Relaxed structures from a DFT study of Y in place of Al at the 180° domain wall on (21-30) in wurtzite AlN

They can include metastable forms and reference structures, such as a clean host or a free molecule. Learned potentials proposed many of the starting structures, and made any amorphous part.

The defect with the wall at one place (Al161N162Y), relaxed in r2SCAN+rVV10:
324
Lattice="14.9181 0 0 0 8.2116 0 -0.0002 2.931 27.5021" pbc="T T T"
N 2.645 0.242 0.374
N 7.617 0.241 0.375
N 12.589 0.241 0.374
Al 4.559 0.253 0.381
Al 9.531 0.253 0.381
Al 14.503 0.253 0.379
N 0.157 1.983 0.71
Al 2.072 1.971 0.715
N 5.131 1.984 0.713
Al 7.045 1.971 0.717
N 10.101 1.984 0.714
Al 12.016 1.971 0.715
N 2.642 5.529 1.394
Al 4.561 5.53 1.403
N 7.613 5.528 1.396
Al 9.532 5.53 1.403
N 12.585 5.528 1.394
Al 14.505 5.531 1.399
N 0.171 7.278 1.705
Al 2.057 7.273 1.698
N 5.144 7.279 1.709
Al 7.03 7.273 1.701
N 10.115 7.279 1.709
Al 12.001 7.273 1.699
N 2.655 2.591 2.384
Al 4.545 2.589 2.381
N 7.627 2.59 2.387
Al 9.516 2.588 2.381
N 12.599 2.591 2.385
Al 14.489 2.589 2.376
N 0.169 4.341 2.715
Al 2.06 4.347 2.714
N 5.142 4.341 2.724
Al 7.033 4.346 2.719
N 10.113 4.341 2.725
Al 12.003 4.346 2.716
N 2.651 7.867 3.394
Al 4.546 7.869 3.402
N 7.623 7.867 3.398
Al 9.518 7.869 3.402
N 12.595 7.867 3.395
Al 14.491 7.869 3.396
N 0.164 1.413 3.727
Al 2.062 1.412 3.734
N 5.137 1.415 3.736
Al 7.034 1.412 3.739
N 10.109 1.414 3.737
Al 12.006 1.412 3.736
N 2.653 4.933 4.408
Al 4.548 4.931 4.415
N 7.623 4.931 4.415
Al 9.518 4.932 4.416
N 12.594 4.932 4.41
Al 14.491 4.933 4.401
N 0.164 6.689 4.741
Al 2.063 6.691 4.745
N 5.138 6.691 4.749
Al 7.036 6.692 4.75
Al 12.007 6.692 4.747
N 10.109 6.691 4.751
N 2.652 2 5.424
Al 4.549 2 5.427
N 7.623 1.999 5.43
Al 9.52 1.998 5.429
N 12.595 2 5.426
Al 14.493 1.998 5.416
N 0.165 3.757 5.738
Al 2.063 3.759 5.756
N 5.14 3.758 5.764
Al 7.035 3.759 5.766
N 10.107 3.758 5.766
Al 12.003 3.758 5.76
N 2.651 7.278 6.438
Al 4.548 7.278 6.442
N 7.624 7.278 6.444
Al 9.52 7.278 6.444
N 12.595 7.277 6.441
Al 14.493 7.277 6.433
N 0.164 0.822 6.763
Al 2.062 0.825 6.775
N 5.137 0.825 6.78
Al 7.034 0.825 6.782
N 10.11 0.826 6.783
Al 12.008 0.826 6.779
N 2.656 4.347 7.444
Al 14.488 4.346 7.417
Al 4.551 4.346 7.455
N 7.624 4.346 7.459
Al 9.52 4.345 7.457
N 12.59 4.345 7.451
N 0.163 6.094 7.777
Al 2.062 6.101 7.788
N 5.139 6.104 7.795
Al 7.036 6.105 7.797
N 10.108 6.104 7.798
Al 12.004 6.103 7.794
N 2.65 1.414 8.469
Al 4.548 1.413 8.472
N 7.625 1.412 8.474
Al 9.52 1.412 8.475
N 12.596 1.412 8.473
Al 14.498 1.409 8.453
N 0.166 3.18 8.743
Al 2.064 3.177 8.794
N 5.142 3.17 8.806
Al 7.034 3.171 8.809
N 10.105 3.174 8.813
Al 12.003 3.172 8.807
N 2.653 6.686 9.479
Al 4.549 6.691 9.486
N 7.626 6.691 9.49
Al 9.521 6.689 9.491
N 12.591 6.685 9.49
Al 14.49 6.67 9.467
N 0.166 8.411 9.777
Al 2.065 8.442 9.816
N 5.141 8.45 9.822
Al 7.034 8.45 9.825
N 10.105 8.449 9.83
Al 12.003 8.447 9.824
Al 14.497 3.764 10.422
N 2.68 3.778 10.477
Al 4.565 3.768 10.497
N 7.606 3.76 10.507
Al 9.499 3.762 10.501
N 12.593 3.758 10.505
Al 2.071 5.522 10.843
N 5.143 5.526 10.844
Al 7.032 5.523 10.845
N 0.162 5.519 10.852
N 10.102 5.518 10.854
Al 12.004 5.518 10.852
Al 14.497 9.019 11.445
N 2.681 9.017 11.508
Al 4.566 9.028 11.52
N 7.606 9.035 11.523
Al 9.5 9.032 11.519
N 12.592 9.043 11.518
N 0.259 2.514 11.59
Al 2.109 2.567 11.788
N 10.06 2.579 11.843
Al 11.943 2.58 11.841
N 5.119 2.59 11.871
Al 7.028 2.588 11.871
N 2.672 6.123 12.527
Al 4.561 6.11 12.538
N 7.607 6.104 12.545
Al 9.502 6.113 12.545
Al 14.501 6.183 12.541
N 12.593 6.111 12.55
N 0.164 7.944 12.877
Al 2.071 7.881 12.878
N 5.144 7.866 12.884
Al 7.029 7.864 12.88
N 10.1 7.873 12.884
Al 12.001 7.876 12.882
N 2.559 3.166 13.563
Al 4.51 3.17 13.562
N 7.622 3.167 13.563
Al 9.534 3.171 13.562
N 12.37 3.165 13.563
Y 14.574 3.151 13.562
N 5.117 4.925 13.904
Al 7.025 4.921 13.899
Al 11.945 4.949 13.903
Al 2.102 5 13.917
N 10.062 4.954 13.909
N 0.245 5.192 13.957
N 2.68 8.423 14.584
Al 4.562 8.437 14.585
N 7.611 8.45 14.577
Al 9.497 8.44 14.587
Al 14.501 8.393 14.643
N 12.598 8.45 14.586
N 5.124 1.998 14.914
Al 7.025 1.998 14.918
N 10.065 1.979 14.94
Al 11.943 1.978 14.949
Al 2.109 1.949 14.993
N 0.267 1.819 15.155
N 2.684 5.524 15.628
Al 4.559 5.525 15.62
N 7.614 5.513 15.599
Al 9.496 5.523 15.613
N 12.593 5.506 15.599
Al 14.487 5.55 15.656
Al 2.072 7.264 15.93
N 5.138 7.271 15.921
Al 7.047 7.265 15.91
N 10.086 7.267 15.917
Al 12.007 7.26 15.913
N 0.151 7.255 15.989
N 2.691 2.612 16.628
Al 4.589 2.614 16.61
N 7.592 2.593 16.603
Al 9.504 2.609 16.604
N 12.589 2.584 16.605
Al 14.514 2.573 16.684
N 0.163 4.323 16.945
Al 2.086 4.331 16.941
N 5.143 4.348 16.946
Al 7.046 4.333 16.939
N 10.092 4.338 16.937
Al 12.01 4.318 16.932
Al 0.266 7.89 17.735
N 2.182 7.88 17.707
Al 5.238 7.872 17.7
N 7.152 7.858 17.692
Al 10.191 7.875 17.698
N 12.104 7.856 17.693
N 4.683 9.605 18.04
Al 7.706 9.592 18.04
N 9.622 9.608 18.036
Al 2.769 9.603 18.052
Al 12.669 9.583 18.054
N 14.574 9.593 18.11
Al 0.26 4.939 18.729
N 2.177 4.943 18.719
Al 5.234 4.942 18.725
N 7.154 4.938 18.717
Al 10.199 4.939 18.72
N 12.119 4.932 18.709
Al 2.763 6.689 19.026
N 4.649 6.69 19.031
Al 7.734 6.682 19.024
N 9.618 6.688 19.03
Al 12.703 6.679 19.02
N 14.591 6.684 19.043
Al 0.273 10.212 19.74
N 2.166 10.217 19.718
Al 5.251 10.212 19.711
N 7.138 10.213 19.714
Al 10.208 10.211 19.707
N 12.094 10.212 19.719
Al 2.759 3.763 20.043
N 4.65 3.754 20.047
Al 7.731 3.759 20.042
N 9.619 3.755 20.046
Al 12.699 3.756 20.04
N 14.592 3.755 20.055
Al 0.269 7.279 20.734
N 2.167 7.28 20.724
Al 5.244 7.28 20.726
N 7.139 7.278 20.72
Al 10.216 7.279 20.724
N 12.111 7.276 20.718
Al 2.757 9.037 21.068
N 4.654 9.038 21.064
Al 7.728 9.034 21.064
N 9.623 9.035 21.063
Al 12.698 9.034 21.066
N 14.596 9.034 21.083
Al 0.269 4.345 21.745
N 2.166 4.345 21.739
Al 5.243 4.343 21.741
N 7.138 4.343 21.737
Al 10.215 4.342 21.739
N 12.11 4.343 21.736
Al 2.754 6.104 22.074
N 4.652 6.102 22.072
Al 7.727 6.102 22.072
N 9.625 6.101 22.071
Al 12.699 6.102 22.072
N 14.597 6.101 22.079
Al 0.268 9.622 22.767
N 2.167 9.624 22.759
Al 5.24 9.623 22.757
N 7.138 9.623 22.755
Al 10.212 9.622 22.755
N 12.109 9.623 22.757
Al 2.756 3.173 23.088
N 4.652 3.171 23.09
Al 7.728 3.171 23.086
N 9.624 3.17 23.088
Al 12.7 3.171 23.086
N 14.597 3.171 23.093
Al 0.268 6.69 23.768
N 2.166 6.688 23.767
Al 5.242 6.689 23.764
N 7.139 6.687 23.764
Al 10.213 6.689 23.763
N 12.11 6.687 23.765
Al 2.757 8.445 24.103
N 4.653 8.446 24.107
Al 7.729 8.444 24.101
N 9.624 8.446 24.106
Al 12.701 8.444 24.102
N 14.597 8.445 24.113
Al 0.27 3.756 24.787
N 2.161 3.762 24.779
Al 5.243 3.756 24.785
N 7.134 3.761 24.778
Al 10.215 3.755 24.784
N 12.106 3.761 24.778
Al 2.759 5.514 25.121
N 4.649 5.512 25.116
Al 7.731 5.513 25.12
N 9.62 5.511 25.115
Al 12.703 5.513 25.12
N 14.593 5.511 25.117
Al 0.273 9.041 25.805
N 2.159 9.035 25.795
Al 5.246 9.041 25.803
N 7.132 9.035 25.794
Al 10.217 9.04 25.802
N 12.103 9.035 25.794
Al 2.743 10.784 26.099
N 4.663 10.786 26.107
Al 7.715 10.784 26.099
N 9.634 10.786 26.107
Al 12.687 10.783 26.098
N 14.606 10.785 26.107
Al 0.258 6.132 26.785
N 2.173 6.119 26.788
Al 5.231 6.131 26.786
N 7.146 6.118 26.788
Al 10.202 6.131 26.785
N 12.116 6.118 26.788
Al 2.746 7.85 27.122
Al 7.716 7.849 27.122
Al 12.688 7.849 27.121
N 4.66 7.86 27.127
N 9.63 7.861 27.128
N 14.602 7.86 27.126
